Relaxed crystal structures

Sc(OH)3 (R-3), relaxed in r2SCAN:
{"group": "R-3", "cell": {"a": 11.159, "c": 6.752}, "sites": [["Sc", "3a", 0, 0, 0], ["Sc", "9e", 0.5, 0, 0], ["O", "18f", 0.0106, 0.161, 0.1797], ["O", "18f", 0.0508, 0.2744, 0.5979], ["H", "18f", 0.0242, 0.6005, 0.6515], ["H", "18f", 0.0723, 0.8829, 0.735]]}
